Relaxed structures from a DFT study of Bi at the Σ7 (321)[-111] symmetric tilt grain boundary in fcc Al

They can include metastable forms and reference structures, such as a clean host or a free molecule. Learned potentials proposed many of the starting structures, and made any amorphous part.

A slab (207 Al and 1 Bi atoms), relaxed in r2SCAN with the first 28 atoms held:
208
Lattice="9.2253 -4.3147 0 9.2253 8.6294 0 0 0 40.41" pbc="T T F"
Al 3.699 -1.027 18.576
Al 10.617 -1.028 18.576
Al 8.311 3.287 18.576
Al 15.23 3.287 18.576
Al 6.041 -2.307 19.231
Al 3.735 2.008 19.231
Al 10.653 2.007 19.231
Al 8.347 6.322 19.231
Al 5.866 0.366 19.706
Al 12.784 0.365 19.706
Al 10.478 4.68 19.706
Al 17.397 4.68 19.706
Al 3.16 0.007 20.897
Al 10.079 0.006 20.897
Al 7.773 4.321 20.897
Al 14.691 4.321 20.897
Al 10.193 -2.699 21.047
Al 7.887 1.616 21.047
Al 14.806 1.616 21.047
Al 12.5 5.931 21.047
Al 7.665 -1.25 21.427
Al 5.358 3.065 21.427
Al 12.277 3.064 21.427
Al 9.971 7.379 21.427
Al 5.53 0.361 22.353
Al 12.448 0.361 22.353
Al 10.142 4.676 22.353
Al 17.061 4.675 22.353
Bi 13.456 2.059 6.117
Al 3.76 0.035 6.516
Al 8.362 4.369 6.524
Al 15.291 4.362 6.502
Al 10.82 0.094 6.617
Al 5.977 -1.56 6.956
Al 3.697 2.719 6.957
Al 10.579 2.789 6.995
Al 8.292 7.095 6.985
Al 8.333 -3.068 7.496
Al 6.033 1.202 7.517
Al 10.607 5.579 7.533
Al 1.381 -0.3 7.897
Al 8.332 -0.322 7.856
Al 5.964 3.978 7.874
Al 12.864 4.074 8.042
Al 10.604 -1.877 8.531
Al 8.264 2.439 8.526
Al 15.173 2.425 8.532
Al 12.901 6.781 8.53
Al 3.692 0.917 9.123
Al 8.288 5.222 9.117
Al 15.212 5.211 9.107
Al 10.613 0.937 9.152
Al 6.021 -0.657 9.63
Al 12.91 -0.598 9.579
Al 17.533 3.678 9.639
Al 10.613 3.682 9.658
Al 8.316 -2.164 10.145
Al 6.004 2.138 10.154
Al 12.917 2.143 10.171
Al 10.619 6.465 10.161
Al 5.972 4.887 10.626
Al 1.388 0.579 10.656
Al 8.309 0.586 10.651
Al 12.926 4.915 10.712
Al 10.63 -0.961 11.211
Al 3.714 -0.944 11.207
Al 8.308 3.366 11.203
Al 15.239 3.36 11.211
Al 6.023 -2.483 11.759
Al 3.705 1.848 11.751
Al 10.615 1.835 11.779
Al 8.303 6.142 11.753
Al 6.013 0.299 12.292
Al 12.932 0.294 12.291
Al 10.618 4.616 12.303
Al 17.547 4.614 12.296
Al 8.321 -1.242 12.817
Al 6.011 3.073 12.818
Al 12.928 3.065 12.817
Al 10.623 7.387 12.824
Al 10.627 -2.795 13.339
Al 8.313 1.522 13.343
Al 15.228 1.519 13.337
Al 12.924 5.839 13.349
Al 3.699 -0.016 13.878
Al 10.621 -0.02 13.889
Al 8.305 4.301 13.886
Al 15.23 4.293 13.885
Al 6.005 -1.552 14.42
Al 3.701 2.761 14.425
Al 10.62 2.765 14.426
Al 8.314 7.079 14.422
Al 8.3 -3.086 14.953
Al 5.993 1.227 14.955
Al 12.913 1.226 14.956
Al 10.603 5.541 14.96
Al 1.399 -0.314 15.502
Al 8.318 -0.317 15.498
Al 6.012 4 15.503
Al 12.928 4.002 15.508
Al 10.612 -1.892 15.993
Al 8.305 2.419 15.999
Al 15.224 2.421 15.994
Al 12.918 6.742 16.001
Al 3.678 0.925 16.572
Al 10.597 0.922 16.575
Al 8.291 5.236 16.574
Al 15.209 5.239 16.573
Al 6.022 -0.598 17.058
Al 12.94 -0.598 17.058
Al 10.636 3.715 17.062
Al 17.553 3.715 17.058
Al 8.306 -2.162 17.615
Al 6.001 2.154 17.615
Al 12.92 2.152 17.616
Al 10.614 6.468 17.616
Al 1.404 0.544 18.347
Al 8.323 0.544 18.346
Al 6.016 4.858 18.347
Al 12.938 4.857 18.347
Al 5.524 -2.4 22.8
Al 3.218 1.916 22.8
Al 10.136 1.916 22.799
Al 7.831 6.23 22.8
Al 3.207 -0.961 23.373
Al 10.127 -0.96 23.374
Al 7.819 3.355 23.374
Al 14.739 3.354 23.373
Al 0.937 0.594 23.798
Al 7.856 0.595 23.799
Al 5.549 4.909 23.799
Al 12.47 4.908 23.798
Al 7.84 -2.138 24.384
Al 5.534 2.177 24.385
Al 12.453 2.176 24.384
Al 10.147 6.49 24.385
Al 5.535 -0.602 24.954
Al 12.454 -0.602 24.953
Al 10.147 3.712 24.954
Al 17.066 3.711 24.953
Al 3.232 0.931 25.453
Al 10.152 0.932 25.452
Al 7.845 5.245 25.453
Al 14.765 5.244 25.452
Al 10.156 -1.86 25.998
Al 7.848 2.455 25.999
Al 14.768 2.454 25.999
Al 12.461 6.769 25.998
Al 0.941 -0.306 26.524
Al 7.861 -0.306 26.525
Al 5.553 4.008 26.526
Al 12.473 4.008 26.525
Al 7.853 -3.081 27.067
Al 5.546 1.234 27.068
Al 12.465 1.234 27.067
Al 10.159 5.548 27.067
Al 5.559 -1.543 27.601
Al 3.251 2.773 27.602
Al 10.172 2.773 27.602
Al 7.864 7.087 27.601
Al 3.257 0 28.124
Al 10.177 0 28.124
Al 7.87 4.315 28.123
Al 14.79 4.314 28.124
Al 10.173 -2.786 28.654
Al 7.867 1.53 28.654
Al 14.785 1.529 28.655
Al 12.479 5.844 28.654
Al 7.876 -1.252 29.215
Al 5.569 3.063 29.216
Al 12.488 3.062 29.216
Al 10.182 7.378 29.215
Al 5.552 0.283 29.76
Al 12.471 0.283 29.762
Al 10.164 4.597 29.761
Al 17.084 4.597 29.76
Al 5.559 -2.465 30.261
Al 3.252 1.85 30.262
Al 10.171 1.85 30.261
Al 7.864 6.164 30.259
Al 3.258 -0.94 30.774
Al 10.177 -0.94 30.775
Al 7.87 3.375 30.774
Al 14.79 3.374 30.774
Al 0.939 0.61 31.294
Al 7.858 0.61 31.294
Al 5.552 4.925 31.295
Al 12.47 4.924 31.294
Al 7.842 -2.175 31.899
Al 5.536 2.14 31.9
Al 12.455 2.141 31.9
Al 10.148 6.456 31.897
Al 5.542 -0.603 32.531
Al 12.462 -0.603 32.531
Al 10.155 3.713 32.531
Al 17.073 3.713 32.529
Al 3.253 0.951 32.895
Al 10.173 0.951 32.895
Al 7.865 5.266 32.894
Al 14.784 5.266 32.894
Al 10.134 -1.832 33.45
Al 7.828 2.482 33.45
Al 14.747 2.483 33.449
Al 12.439 6.797 33.447
Al 1.002 -0.237 33.896
Al 7.922 -0.238 33.896
Al 5.617 4.077 33.897
Al 12.534 4.077 33.897

A slab (208 Al and 1 Bi atoms), relaxed in r2SCAN with the first 28 atoms held:
209
Lattice="9.2253 -4.3147 0 9.2253 8.6294 0 0 0 40.41" pbc="T T F"
Al 3.699 -1.027 18.576
Al 10.617 -1.028 18.576
Al 8.311 3.287 18.576
Al 15.23 3.287 18.576
Al 6.041 -2.307 19.231
Al 3.735 2.008 19.231
Al 10.653 2.007 19.231
Al 8.347 6.322 19.231
Al 5.866 0.366 19.706
Al 12.784 0.365 19.706
Al 10.478 4.68 19.706
Al 17.397 4.68 19.706
Al 3.16 0.007 20.897
Al 10.079 0.006 20.897
Al 7.773 4.321 20.897
Al 14.691 4.321 20.897
Al 10.193 -2.699 21.047
Al 7.887 1.616 21.047
Al 14.806 1.616 21.047
Al 12.5 5.931 21.047
Al 7.665 -1.25 21.427
Al 5.358 3.065 21.427
Al 12.277 3.064 21.427
Al 9.971 7.379 21.427
Al 5.53 0.361 22.353
Al 12.448 0.361 22.353
Al 10.142 4.676 22.353
Al 17.061 4.675 22.353
Al 3.758 0.064 6.526
Al 10.675 0.065 6.525
Al 8.369 4.38 6.525
Al 15.287 4.379 6.523
Al 5.971 -1.531 6.974
Al 3.663 2.784 6.975
Al 10.584 2.785 6.972
Al 8.277 7.1 6.972
Al 8.317 -3.063 7.524
Al 6.011 1.253 7.525
Al 12.93 1.253 7.524
Al 10.624 5.567 7.525
Al 1.379 -0.306 7.891
Al 8.299 -0.305 7.892
Al 5.991 4.01 7.893
Al 12.911 4.01 7.89
Al 10.599 -1.876 8.522
Al 8.294 2.44 8.522
Al 15.213 2.439 8.52
Al 12.907 6.753 8.523
Al 3.693 0.908 9.128
Al 10.612 0.908 9.126
Al 8.305 5.223 9.128
Al 15.224 5.221 9.126
Al 6.015 -0.64 9.647
Al 12.933 -0.639 9.647
Al 10.628 3.676 9.646
Al 17.546 3.676 9.645
Al 8.319 -2.167 10.159
Al 6.013 2.149 10.159
Al 12.932 2.149 10.159
Al 10.626 6.463 10.16
Al 1.391 0.578 10.659
Al 8.311 0.578 10.66
Al 6.003 4.894 10.66
Al 12.923 4.893 10.659
Al 3.715 -0.957 11.201
Al 10.634 -0.957 11.2
Al 8.328 3.358 11.2
Al 15.247 3.358 11.2
Al 6.016 -2.486 11.765
Al 3.71 1.829 11.765
Al 10.628 1.828 11.765
Al 8.321 6.144 11.765
Al 6.018 0.297 12.297
Al 12.936 0.297 12.298
Al 10.63 4.612 12.297
Al 17.549 4.612 12.297
Al 8.324 -1.246 12.823
Al 6.017 3.068 12.823
Al 12.935 3.068 12.823
Al 10.629 7.382 12.823
Al 10.625 -2.795 13.339
Al 8.318 1.52 13.34
Al 15.237 1.519 13.34
Al 12.93 5.834 13.339
Al 3.703 -0.022 13.887
Al 10.622 -0.021 13.887
Al 8.316 4.293 13.886
Al 15.233 4.292 13.886
Al 6.01 -1.553 14.425
Al 3.704 2.763 14.426
Al 10.621 2.762 14.426
Al 8.316 7.077 14.427
Al 8.3 -3.091 14.96
Al 5.994 1.224 14.96
Al 12.913 1.224 14.96
Al 10.607 5.538 14.961
Al 1.399 -0.317 15.502
Al 8.317 -0.318 15.501
Al 6.012 3.998 15.503
Al 12.93 3.998 15.502
Al 10.613 -1.895 15.998
Al 8.306 2.42 15.999
Al 15.225 2.42 16
Al 12.919 6.735 15.997
Al 3.678 0.921 16.574
Al 10.597 0.921 16.572
Al 8.292 5.235 16.573
Al 15.209 5.237 16.571
Al 6.023 -0.601 17.06
Al 12.942 -0.602 17.061
Al 10.634 3.711 17.06
Al 17.554 3.714 17.061
Al 8.306 -2.163 17.616
Al 6 2.152 17.617
Al 12.918 2.151 17.617
Al 10.613 6.466 17.616
Al 1.404 0.542 18.348
Al 8.323 0.542 18.349
Al 6.016 4.856 18.346
Al 12.936 4.856 18.349
Al 5.522 -2.397 22.804
Al 3.216 1.916 22.798
Al 10.133 1.914 22.802
Al 7.83 6.23 22.8
Al 3.201 -0.96 23.372
Al 10.123 -0.958 23.377
Al 7.819 3.354 23.374
Al 14.736 3.354 23.374
Al 0.935 0.599 23.802
Al 7.854 0.598 23.799
Al 5.547 4.91 23.797
Al 12.467 4.912 23.795
Al 7.836 -2.133 24.382
Al 5.53 2.179 24.383
Al 12.445 2.181 24.376
Al 10.143 6.492 24.387
Al 12.448 -0.6 24.947
Al 5.532 -0.598 24.955
Al 10.139 3.713 24.958
Al 17.061 3.714 24.955
Al 3.228 0.933 25.446
Al 10.138 0.934 25.462
Al 7.838 5.248 25.455
Al 14.758 5.25 25.455
Al 10.143 -1.858 25.997
Al 7.837 2.462 26.009
Al 14.76 2.459 25.996
Al 12.454 6.769 25.991
Al 0.932 -0.302 26.526
Al 7.847 -0.297 26.526
Al 5.543 4.013 26.521
Al 12.46 4.016 26.516
Al 7.842 -3.073 27.06
Al 5.538 1.239 27.067
Al 12.45 1.242 27.05
Al 10.146 5.551 27.075
Al 5.554 -1.538 27.605
Al 3.237 2.773 27.579
Al 10.149 2.78 27.62
Al 7.859 7.092 27.603
Al 3.25 -0.006 28.108
Al 10.156 0.001 28.137
Al 7.85 4.323 28.143
Al 14.781 4.316 28.123
Al 12.467 5.841 28.648
Al 10.157 -2.774 28.657
Al 7.847 1.539 28.666
Al 14.776 1.536 28.652
Al 7.872 -1.247 29.219
Al 5.548 3.07 29.225
Al 12.473 3.074 29.201
Al 10.167 7.382 29.217
Al 12.451 0.299 29.696
Al 5.549 0.286 29.764
Al 10.145 4.602 29.78
Al 17.082 4.603 29.757
Al 3.237 1.82 30.21
Al 5.563 -2.456 30.263
Al 10.154 1.854 30.281
Al 7.857 6.177 30.28
Al 3.251 -0.945 30.76
Al 10.159 -0.924 30.831
Al 7.844 3.389 30.808
Al 14.793 3.392 30.763
Al 0.936 0.62 31.3
Al 7.857 0.621 31.305
Al 5.53 4.94 31.3
Al 12.466 4.945 31.289
Al 12.469 2.188 31.821
Al 7.856 -2.18 31.913
Al 5.534 2.125 31.904
Al 10.137 6.461 31.91
Al 12.469 -0.654 32.291
Al 5.558 -0.624 32.52
Al 17.075 3.714 32.53
Al 10.146 3.732 32.552
Al 3.276 0.88 32.842
Al 7.85 5.277 32.943
Al 14.788 5.265 32.893
Al 10.199 1.005 32.976
Al 14.75 2.501 33.428
Al 12.452 6.764 33.447
Al 10.15 -1.873 33.545
Al 7.806 2.493 33.479
Al 1.023 -0.264 33.903
Al 7.922 -0.238 33.888
Al 12.535 4.047 33.894
Al 5.54 4.061 33.901
Bi 12.018 -0.128 35.008

A slab (208 Al atoms), relaxed in r2SCAN with the first 28 atoms held:
208
Lattice="9.2253 -4.3147 0 9.2253 8.6294 0 0 0 40.41" pbc="T T F"
Al 3.699 -1.027 18.576
Al 10.617 -1.028 18.576
Al 8.311 3.287 18.576
Al 15.23 3.287 18.576
Al 6.041 -2.307 19.231
Al 3.735 2.008 19.231
Al 10.653 2.007 19.231
Al 8.347 6.322 19.231
Al 5.866 0.366 19.706
Al 12.784 0.365 19.706
Al 10.478 4.68 19.706
Al 17.397 4.68 19.706
Al 3.16 0.007 20.897
Al 10.079 0.006 20.897
Al 7.773 4.321 20.897
Al 14.691 4.321 20.897
Al 10.193 -2.699 21.047
Al 7.887 1.616 21.047
Al 14.806 1.616 21.047
Al 12.5 5.931 21.047
Al 7.665 -1.25 21.427
Al 5.358 3.065 21.427
Al 12.277 3.064 21.427
Al 9.971 7.379 21.427
Al 5.53 0.361 22.353
Al 12.448 0.361 22.353
Al 10.142 4.676 22.353
Al 17.061 4.675 22.353
Al 3.75 0.064 6.525
Al 10.669 0.064 6.525
Al 8.363 4.379 6.525
Al 15.282 4.379 6.525
Al 5.965 -1.531 6.973
Al 3.659 2.784 6.973
Al 10.578 2.784 6.973
Al 8.271 7.098 6.973
Al 8.312 -3.063 7.524
Al 6.006 1.252 7.524
Al 12.925 1.252 7.524
Al 10.618 5.566 7.524
Al 1.373 -0.306 7.891
Al 8.292 -0.306 7.891
Al 5.986 4.009 7.891
Al 12.905 4.009 7.891
Al 10.595 -1.876 8.522
Al 8.288 2.438 8.522
Al 15.207 2.438 8.522
Al 12.901 6.753 8.522
Al 3.687 0.907 9.127
Al 10.606 0.907 9.127
Al 8.3 5.222 9.127
Al 15.219 5.222 9.127
Al 6.01 -0.639 9.646
Al 12.929 -0.639 9.646
Al 10.623 3.675 9.646
Al 17.541 3.675 9.646
Al 8.314 -2.167 10.159
Al 6.008 2.148 10.159
Al 12.927 2.148 10.159
Al 10.62 6.463 10.159
Al 1.387 0.578 10.659
Al 8.306 0.578 10.659
Al 5.999 4.893 10.659
Al 12.918 4.893 10.659
Al 3.71 -0.957 11.2
Al 10.629 -0.957 11.2
Al 8.323 3.357 11.2
Al 15.242 3.357 11.2
Al 6.011 -2.486 11.765
Al 3.705 1.828 11.765
Al 10.624 1.828 11.765
Al 8.318 6.143 11.765
Al 6.014 0.297 12.296
Al 12.932 0.297 12.296
Al 10.626 4.612 12.296
Al 17.545 4.612 12.296
Al 8.32 -1.247 12.823
Al 6.013 3.068 12.823
Al 12.932 3.068 12.823
Al 10.626 7.383 12.823
Al 10.621 -2.796 13.339
Al 8.315 1.519 13.34
Al 15.234 1.519 13.34
Al 12.927 5.834 13.34
Al 3.699 -0.022 13.886
Al 10.618 -0.022 13.886
Al 8.312 4.293 13.886
Al 15.231 4.293 13.886
Al 6.007 -1.552 14.426
Al 3.701 2.762 14.426
Al 10.62 2.762 14.426
Al 8.313 7.077 14.426
Al 8.298 -3.091 14.959
Al 5.992 1.224 14.959
Al 12.911 1.224 14.959
Al 10.604 5.539 14.959
Al 1.397 -0.317 15.502
Al 8.316 -0.317 15.502
Al 6.01 3.998 15.502
Al 12.928 3.998 15.502
Al 10.61 -1.895 15.998
Al 8.304 2.42 15.998
Al 15.223 2.42 15.998
Al 12.916 6.734 15.998
Al 3.677 0.921 16.572
Al 10.596 0.921 16.572
Al 8.289 5.236 16.572
Al 15.208 5.236 16.572
Al 6.022 -0.601 17.06
Al 12.941 -0.601 17.06
Al 10.634 3.714 17.06
Al 17.553 3.714 17.06
Al 8.306 -2.163 17.616
Al 5.999 2.152 17.616
Al 12.918 2.152 17.616
Al 10.612 6.466 17.616
Al 1.403 0.542 18.347
Al 8.322 0.542 18.346
Al 6.016 4.857 18.347
Al 12.935 4.857 18.347
Al 5.524 -2.399 22.8
Al 3.218 1.916 22.8
Al 10.136 1.916 22.8
Al 7.83 6.23 22.8
Al 3.207 -0.96 23.374
Al 10.126 -0.96 23.374
Al 7.82 3.355 23.374
Al 14.739 3.355 23.374
Al 0.937 0.595 23.798
Al 7.856 0.595 23.798
Al 5.55 4.91 23.798
Al 12.469 4.91 23.798
Al 7.841 -2.138 24.384
Al 5.534 2.177 24.384
Al 12.453 2.177 24.384
Al 10.147 6.492 24.384
Al 5.535 -0.602 24.954
Al 12.454 -0.602 24.954
Al 10.148 3.713 24.954
Al 17.067 3.712 24.954
Al 3.233 0.931 25.453
Al 10.152 0.931 25.453
Al 7.846 5.246 25.453
Al 14.764 5.246 25.453
Al 10.156 -1.86 25.999
Al 7.849 2.455 25.999
Al 14.768 2.455 25.999
Al 12.462 6.77 25.999
Al 0.942 -0.305 26.525
Al 7.861 -0.305 26.525
Al 5.554 4.01 26.525
Al 12.473 4.01 26.525
Al 7.853 -3.08 27.067
Al 5.547 1.234 27.067
Al 12.466 1.234 27.067
Al 10.16 5.549 27.067
Al 5.559 -1.541 27.602
Al 3.252 2.773 27.602
Al 10.171 2.773 27.602
Al 7.865 7.088 27.602
Al 3.259 0 28.125
Al 10.178 0 28.125
Al 7.871 4.315 28.125
Al 14.79 4.315 28.125
Al 10.173 -2.785 28.655
Al 7.867 1.53 28.655
Al 14.786 1.53 28.655
Al 12.479 5.845 28.655
Al 7.876 -1.251 29.216
Al 5.57 3.064 29.216
Al 12.489 3.064 29.216
Al 10.182 7.379 29.216
Al 5.552 0.284 29.762
Al 12.471 0.283 29.762
Al 10.165 4.598 29.762
Al 17.084 4.598 29.762
Al 5.559 -2.464 30.262
Al 10.172 1.85 30.261
Al 3.253 1.85 30.262
Al 7.865 6.165 30.262
Al 3.258 -0.939 30.775
Al 10.178 -0.94 30.775
Al 7.871 3.376 30.775
Al 14.79 3.376 30.774
Al 0.939 0.611 31.295
Al 7.859 0.611 31.295
Al 5.552 4.926 31.294
Al 12.47 4.926 31.294
Al 7.843 -2.174 31.9
Al 5.537 2.141 31.9
Al 12.455 2.141 31.899
Al 10.149 6.456 31.9
Al 5.543 -0.602 32.531
Al 12.462 -0.602 32.531
Al 10.155 3.713 32.531
Al 17.074 3.713 32.532
Al 3.254 0.952 32.895
Al 10.173 0.952 32.895
Al 7.866 5.266 32.895
Al 14.785 5.266 32.895
Al 14.747 2.483 33.449
Al 12.441 6.798 33.449
Al 10.136 -1.832 33.451
Al 7.829 2.483 33.451
Al 1.004 -0.238 33.897
Al 7.923 -0.238 33.897
Al 5.616 4.078 33.897
Al 12.536 4.077 33.897
